Relaxed structures: amorphous Hf76Al16Ti8 oxide

A learned potential made each cell by melting and quenching, and DFT then relaxed it at 0 K.

A cell of the glass, with its volume free (Al6Hf26O67Ti3), relaxed in r2SCAN+rVV10:
102
Lattice="10.8128 0 0 0 10.8128 0 0 0 10.8128" pbc="T T T"
O 6.144 1.378 0.079
O 8.018 4.338 0.126
O 7.979 7.072 0.094
O 10.654 9.83 0.247
O 5.294 3.932 0.377
O 6.607 9.254 0.384
O 3.159 5.612 0.649
O 8.478 0.339 0.738
Al 1.574 2.05 0.894
O 3.39 2.098 1.419
O 10.036 5.618 1.377
O 1.178 3.684 1.452
O 1.51 7.998 1.484
Al 4.503 4.913 1.589
Hf 1.33 5.745 1.646
Hf 6.4 7.615 1.582
O 9.322 2.825 1.664
O 8.996 8.777 1.841
Hf 7.214 1.416 1.93
O 4.511 8.621 2.026
Hf 10.05 10.637 1.995
Hf 8.349 4.782 2.131
O 0.705 1.21 2.225
O 5.36 6.132 2.502
Al 2.891 8.127 2.536
O 7.847 6.584 2.734
O 5.584 0.725 2.816
O 6.909 3.266 2.878
Hf 0.092 3.082 3.223
O 4.171 4.193 3.231
O 2.777 6.49 3.157
Hf 3.878 2.247 3.296
O 6.802 8.865 3.276
O 8.639 0.779 3.363
O 0.633 5.054 3.583
O 10.359 9.61 3.747
Hf 8.681 8.205 3.766
O 2.844 9.314 3.834
Hf 5.008 9.69 3.765
O 9.105 4.044 3.9
O 2.034 2.563 4.027
Al 4.285 6.011 4.061
O 3.848 0.653 4.579
Ti 7.426 3.584 4.716
O 4.778 7.689 4.806
O 10.515 2.105 4.992
Hf 9.678 0.227 5.105
O 6.868 5.171 5.078
O 9.254 6.655 5.053
Hf 0.29 5.878 5.404
O 1.068 7.635 5.539
O 8.566 9.322 5.495
Hf 2.049 9.3 5.64
O 5.765 10.135 5.651
O 0.784 0.02 5.84
O 6.233 2.435 5.757
O 4.058 5.532 5.795
Hf 1.596 2.01 5.972
Hf 4.714 0.982 6.336
O 0.953 4.007 6.31
O 3.55 2.68 6.387
O 8.475 3.69 6.535
O 8.425 0.714 6.642
Hf 8.024 5.938 6.693
O 6.998 7.684 6.749
Hf 4.887 7.251 6.815
Hf 7.256 9.711 6.963
O 3.069 0.078 7.054
O 3.169 8.399 7.052
O 10.118 5.679 7.207
Hf 7.385 2.229 7.546
Hf 4.304 4.305 7.463
O 6.043 5.532 7.611
Hf 10.269 3.697 7.7
O 6.128 0.662 7.849
O 0.616 1.939 7.826
O 3.769 6.105 8.345
O 5.278 9.015 8.297
O 5.919 3.258 8.639
Ti 3.403 9.595 8.555
O 8.241 5.496 8.713
O 8.806 2.44 8.907
O 7.88 9.863 8.925
O 1.493 10.022 8.983
O 3.425 3.588 9.055
Al 1.048 0.924 9.209
O 9.995 7.935 9.491
O 4.164 0.206 9.568
O 10.492 4.141 9.674
Hf 6.5 5.035 9.717
Hf 6.079 10.474 9.783
O 3.073 8.215 9.898
Al 3.715 6.557 10.039
O 2.306 1.628 10.175
Hf 9.648 6.034 10.175
Hf 4.266 2.309 10.293
Hf 1.046 8.407 10.334
O 0.891 6.366 10.441
O 10.796 1.572 10.535
Ti 9.526 2.828 10.586
O 5.443 6.551 10.56
Hf 8.69 9.042 10.639

A cell of the glass, with its volume free (Al6Hf27O67Ti2), relaxed in r2SCAN+rVV10:
102
Lattice="10.7238 0 0 0 10.7238 0 0 0 10.7238" pbc="T T T"
O 4.504 1.38 0.235
O 9.954 2.199 0.226
O 6.205 3.265 0.301
O 8.559 4.423 0.327
O 5.289 9.364 0.328
O 3.326 7.031 0.497
O 10.665 10.419 0.451
O 1.101 5.716 0.673
O 8.655 8.485 0.883
O 6.451 6.057 1.018
O 3.356 3.805 1.135
O 1.903 1.677 1.215
Hf 8.099 2.638 1.17
Al 4.79 2.862 1.193
O 2.965 9.738 1.459
Hf 4.83 0.005 1.82
O 0.206 7.842 1.808
O 0.291 3.83 1.872
Hf 0.077 0.977 1.979
O 6.675 10.071 2.174
Al 1.898 3.127 2.332
Al 9.246 8.089 2.468
O 5.284 1.973 2.587
O 9.113 1.786 2.728
O 7.363 3.741 2.783
Hf 0.635 5.743 2.779
O 8.947 6.391 2.842
Hf 1.744 8.877 2.76
Hf 6.969 5.784 2.862
O 2.19 7 3.3
O 0.168 10.083 3.258
O 2.27 4.437 3.457
O 0.974 2.046 3.595
O 8.476 8.978 3.745
O 4.525 10.254 3.691
O 6.176 7.412 3.947
O 5.374 4.811 4.044
Hf 6.519 9.472 4.181
Hf 6.215 2.806 4.258
O 10.231 4.713 4.259
O 0.033 7.456 4.517
O 6.743 0.858 4.587
Hf 10.024 2.653 4.563
O 2.333 9.254 4.646
O 4.397 2.574 5.128
O 7.595 5.635 5.124
Hf 3.429 4.43 5.178
Ti 9.324 6.167 5.192
Al 3.736 10.115 5.248
O 9.403 0.778 5.316
Hf 9.751 9.509 5.278
Al 5.775 6.165 5.372
O 3.875 6.575 5.396
Hf 1.987 7.339 5.411
O 7.908 2.934 5.597
O 5.18 9.386 5.875
O 1.673 5.417 5.96
O 7.667 9.826 6.215
Ti 7.665 0.973 6.26
O 9.002 7.79 6.267
O 10.517 3.06 6.416
O 3.167 0.397 6.576
O 4.92 4.844 6.622
O 2.619 3.189 6.719
O 0.337 9.566 6.74
Al 4.042 2.002 6.839
O 9.781 5.492 6.876
O 6.058 7.09 6.886
O 5.893 1.482 7.082
O 2.684 8.137 7.096
Hf 8.595 3.735 7.461
Hf 1.104 4.206 7.518
Hf 6.105 8.95 7.611
Hf 4.128 6.436 7.671
Hf 1.927 9.906 7.83
O 8.64 1.505 7.88
Hf 8.807 7.115 8.146
O 7.759 5.481 8.362
O 2.363 5.716 8.506
O 4.08 2.3 8.659
O 10.117 3.79 8.748
O 4.576 8.177 8.717
O 0.949 0.927 8.803
O 7.08 3.285 8.775
O 6.412 10.454 8.936
O 7.29 8.034 9.148
Hf 5.977 1.685 9.178
O 9.355 9.515 9.204
O 3.209 10.568 9.332
Hf 9.771 0.771 9.422
O 4.787 5.396 9.435
O 1.538 8.682 9.533
O 10.065 6.672 9.605
O 1.677 3.568 9.69
Hf 2.577 1.664 9.945
Hf 6.685 5.042 10.024
Hf 3.506 8.75 10.349
Hf 2.916 5.3 10.438
Hf 10.54 8.428 10.511
Hf 10.534 4.326 10.63
O 7.695 0.923 10.709
Hf 7.242 9.554 10.674

A cell of the glass, with its volume free (Al6Hf26O67Ti3), relaxed in r2SCAN+rVV10:
102
Lattice="10.776 0 0 0 10.776 0 0 0 10.776" pbc="T T T"
Hf 7.679 10.026 0.126
O 1.051 8.313 0.306
O 5.553 6.356 0.4
Hf 0.312 10.272 0.409
Hf 3.704 6.909 0.502
Hf 9.773 7.627 0.533
O 7.773 5.255 0.553
Hf 3.675 2.286 0.679
O 7.61 8.073 0.655
O 4.447 0.416 1.025
O 5.163 3.808 0.983
O 10.761 5.924 1.01
O 9.299 0.468 1.071
O 2.429 5.388 1.069
Al 7.015 6.626 1.475
O 2.002 2.286 1.685
O 8.671 2.788 1.68
Hf 9.351 4.699 1.836
O 6.992 0.064 1.88
O 1.762 10.405 1.942
O 10.059 8.984 1.994
O 8.715 6.626 2.479
O 3.325 7.265 2.452
O 4.431 2.225 2.725
Hf 5.204 0.324 2.894
O 4.851 9.103 2.926
O 0.326 4.383 2.971
Hf 1.835 5.74 3.022
O 6.154 6.056 3.005
Hf 8.479 0.971 3.072
Hf 5.183 4.082 3.15
Hf 2.576 9.008 3.226
Hf 1.729 1.255 3.317
O 10.501 1.527 3.33
O 1.07 7.597 3.446
O 3.497 4.752 3.47
O 8.673 4.458 3.756
Hf 10.098 8.506 3.96
O 3.425 0.093 4.183
O 6.571 1.128 4.168
O 8.777 10.145 4.203
Hf 5.501 7.695 4.253
Hf 10.211 3.258 4.444
Al 8.261 6.131 4.37
O 0.923 10.004 4.362
O 7.527 7.868 4.451
O 1.552 2.683 4.806
O 3.36 8.333 5.036
O 8.706 2.082 5.106
O 5.496 3.462 5.054
O 1.888 5.661 5.246
O 9.764 6.778 5.169
O 5.777 9.258 5.626
Al 6.194 1.894 5.74
O 4.904 6.415 5.688
O 7.376 5.516 5.757
Hf 7.775 9.409 5.975
O 10.038 9.116 6.117
Al 0.567 10.299 6.071
O 10.504 3.846 6.315
Hf 1.805 3.951 6.347
Hf 3.954 10.038 6.265
Hf 3.035 6.885 6.465
Hf 5.891 4.802 6.629
O 5.077 0.863 6.785
Al 9.06 1.564 6.772
O 2.12 10.632 6.838
O 7.642 0.488 6.893
O 10.681 0.928 6.896
O 3.568 4.855 7.122
O 6.61 2.902 7.178
Hf 9.861 7.249 7.236
O 1.195 7.561 7.188
O 8.132 8.207 7.457
O 2.646 2.519 7.601
O 3.575 8.527 7.643
O 8.921 5.555 7.896
O 9.12 2.558 8.223
Ti 9.938 4.19 8.196
O 1.015 4.608 8.215
Hf 1.481 1.017 8.516
Hf 6.486 1.426 8.623
Ti 3.74 3.652 8.675
O 5.483 4.845 8.774
Hf 1.791 8.172 9.1
O 0.953 9.956 9.113
O 10.742 6.928 9.325
O 4.82 2.392 9.441
O 2.725 6.359 9.516
O 8.121 0.688 9.551
O 5.874 10.43 9.679
O 2.98 0.717 9.826
O 7.245 2.983 9.982
O 0.245 1.371 10.098
O 2.635 3.603 10.085
O 10.143 3.997 10.21
Hf 1.147 5.196 10.244
O 9.476 9.305 10.218
Al 4.22 10.316 10.295
Ti 6.279 4.47 10.423
O 3.548 8.724 10.413
Hf 9.162 2.15 10.51

A cell of the glass, with its volume free (Al6Hf26O67Ti3), relaxed in r2SCAN+rVV10:
102
Lattice="10.5394 0 0 0 10.5394 0 0 0 10.5394" pbc="T T T"
O 1.121 7.822 0.036
Hf 2.581 2.093 0.1
Hf 4.382 5.239 0.07
O 6.118 9.687 0.093
O 3.794 8.508 0.325
O 0.779 0.982 0.421
O 5.714 6.742 0.578
O 7.489 4.856 0.703
O 8.099 0.878 0.849
Hf 0.706 4.751 0.843
O 2.558 5.711 0.944
Ti 4.438 10.185 0.936
Hf 7.052 2.866 1.026
O 8.25 8.322 1.016
O 9.526 3.241 1.089
O 9.756 6.199 1.394
O 5.141 3.975 1.524
O 3.532 1.113 1.591
O 2.038 3.201 1.736
Hf 2.504 7.666 1.717
Hf 7.5 6.49 1.935
O 1.268 9.377 1.905
Hf 7.312 9.862 1.972
O 5.644 0.317 2.414
O 3.681 9.352 2.702
Al 9.382 3.457 2.874
O 7.717 2.601 2.996
O 0.37 4.482 2.974
O 3.806 6.752 3.142
O 6.444 8.258 3.108
O 1.149 7.022 3.182
Al 4.031 0.715 3.316
Hf 4.485 4.721 3.284
O 6.286 5.639 3.336
O 8.618 5.015 3.42
Al 10.129 6.123 3.462
O 8.9 7.463 3.456
O 2.172 0.807 3.71
O 10.266 2.12 3.729
O 4.088 2.51 3.728
Hf 1.698 2.85 3.734
Ti 1.52 9.687 3.727
O 8.266 10.113 3.723
O 2.638 4.658 4.223
Hf 4.578 8.397 4.375
Hf 8.506 1.385 4.648
Ti 7.826 8.365 4.553
O 2.528 8.521 4.828
Hf 2.122 6.456 4.925
Hf 7.299 4.727 5.008
O 4.452 10.538 4.99
O 5.323 4.25 5.052
O 0.269 9.741 5.064
O 6.589 1.258 5.443
O 0.125 6.088 5.357
O 8.631 3.281 5.469
O 7.657 6.584 5.545
O 6.158 8.674 5.63
Hf 4.718 2.391 5.662
O 4.067 6.778 5.699
O 2.379 2.502 5.757
O 8.536 8.967 6.205
O 9.331 0.966 6.507
Hf 5.946 10.297 6.822
O 6.606 3.364 6.94
Hf 10.304 9.721 6.921
O 2.079 5.498 7.112
O 4.096 3.722 7.224
O 4.525 1.232 7.434
O 0.023 3.608 7.363
Hf 10.527 5.654 7.442
Hf 4.297 5.755 7.395
Hf 7.822 7.373 7.398
Hf 8.586 2.749 7.505
Hf 2.033 3.265 7.532
O 8.448 5.181 7.676
O 5.888 6.932 7.719
O 9.937 7.627 7.801
O 4.458 9.363 8.011
O 1.54 9.722 8.041
O 7.023 1.106 8.076
Al 3.173 0.097 8.157
O 7.058 9.11 8.334
O 2.164 1.586 8.467
Hf 5.579 2.777 8.628
O 9.398 1.472 9.022
O 5.738 4.814 9.071
O 3.812 6.601 9.122
O 7.673 3.261 9.394
Al 7.525 5.063 9.397
Hf 5.381 8.038 9.439
Hf 7.942 0.068 9.534
O 10.521 5.647 9.534
O 7.852 6.829 9.451
O 9.74 9.496 9.558
O 3.649 3.526 9.661
O 0.96 3.327 9.926
O 3.182 0.123 9.988
Hf 9.679 7.419 10.235
Hf 1.204 9.758 10.156
O 5.732 1.864 10.428
Al 10.188 2.176 10.396

A cell of the glass, with its volume free (Al6Hf27O67Ti2), relaxed in r2SCAN+rVV10:
102
Lattice="10.6606 0 0 0 10.6606 0 0 0 10.6606" pbc="T T T"
O 2.179 9.878 0.052
O 4.643 10.273 0.307
Ti 7.813 6.384 0.399
O 9.086 3.002 0.632
O 7.696 0.249 0.687
O 10.394 0.77 0.797
O 4.318 4.746 0.936
Hf 2.611 3.572 0.98
O 7.281 8.281 1.047
Ti 0.538 9.884 1.068
Hf 5.203 1.39 1.239
O 4.686 7.882 1.173
O 1.593 7.915 1.331
O 9.622 8.959 1.33
O 0.557 4.168 1.388
O 9.235 6.055 1.635
Hf 3.314 9.219 1.746
Hf 0.604 6.217 1.93
O 1.715 2.089 2.009
O 6.878 5.619 1.961
Hf 10.307 2.307 2.189
O 4.067 2.733 2.19
O 6.442 2.327 2.544
O 2.371 5.476 2.571
Hf 8.182 9.815 2.578
O 1.504 10.053 2.646
Hf 5.984 7.661 2.725
O 3.893 0.231 2.754
Hf 5.383 4.21 2.792
O 8.652 1 3.175
O 9.118 3.496 3.246
Al 2.006 0.975 3.336
O 6.308 9.603 3.314
Hf 8.438 5.406 3.536
O 5.179 6.11 3.628
O 3.907 8.283 3.592
Al 7.698 2.511 3.779
O 10.475 5.866 3.798
O 7.751 7.354 3.95
O 0.34 1.334 3.958
O 6.898 4.135 4.201
Hf 3.296 6.214 4.217
O 9.365 9.339 4.21
O 3.907 4.16 4.332
Hf 4.197 10.2 4.767
O 2.849 1.161 4.861
Hf 9.646 0.5 5.203
O 1.648 6.978 5.218
O 8.059 1.87 5.438
Al 8.412 8.191 5.468
O 5.253 1.086 5.648
O 9.118 4.71 5.63
Hf 3.778 2.754 5.731
Hf 0.345 5.441 5.746
O 2.643 9.287 5.815
O 1.719 3.942 6.069
O 4.116 6.313 6.127
Al 0.968 8.408 6.2
O 8.003 9.812 6.223
O 9.961 7.373 6.312
O 5.197 9.253 6.298
O 10.343 1.969 6.625
O 7.424 6.97 6.566
O 0.09 9.938 6.602
O 5.36 3.6 6.674
Hf 8.617 3.127 6.935
Hf 6.444 0.026 7.115
Hf 5.784 5.641 7.108
Hf 3.693 8.069 7.124
O 3.179 2.479 7.709
O 7.513 4.685 7.703
O 1.662 7.768 7.748
Hf 1.149 2.891 7.811
O 10.523 4.979 7.803
Hf 8.808 6.255 7.871
O 7.164 1.955 8.008
O 5.301 7.318 8.147
O 4.893 0.744 8.338
Al 10.641 10.478 8.293
O 1.331 0.896 8.576
Hf 5.231 2.749 8.594
O 9.622 2.865 8.821
O 4.851 4.725 8.8
O 3.666 9.188 8.819
O 9.039 0.258 8.892
O 6.754 9.589 8.997
Hf 3.185 0.467 9.338
O 8.529 7.544 9.381
O 0.026 9.203 9.602
O 1.534 3.585 9.724
O 8.535 5.232 9.822
Hf 1.632 7.751 9.791
O 3.362 6.85 9.873
Hf 5.342 8.464 9.886
Hf 8.173 1.791 10.013
Hf 8.557 9.354 10.14
Hf 10.281 4.316 10.181
Al 4.608 5.696 10.208
O 6.139 6.52 10.277
O 3.721 2.111 10.425
O 6.264 2.42 10.393
O 0.519 6.217 10.392
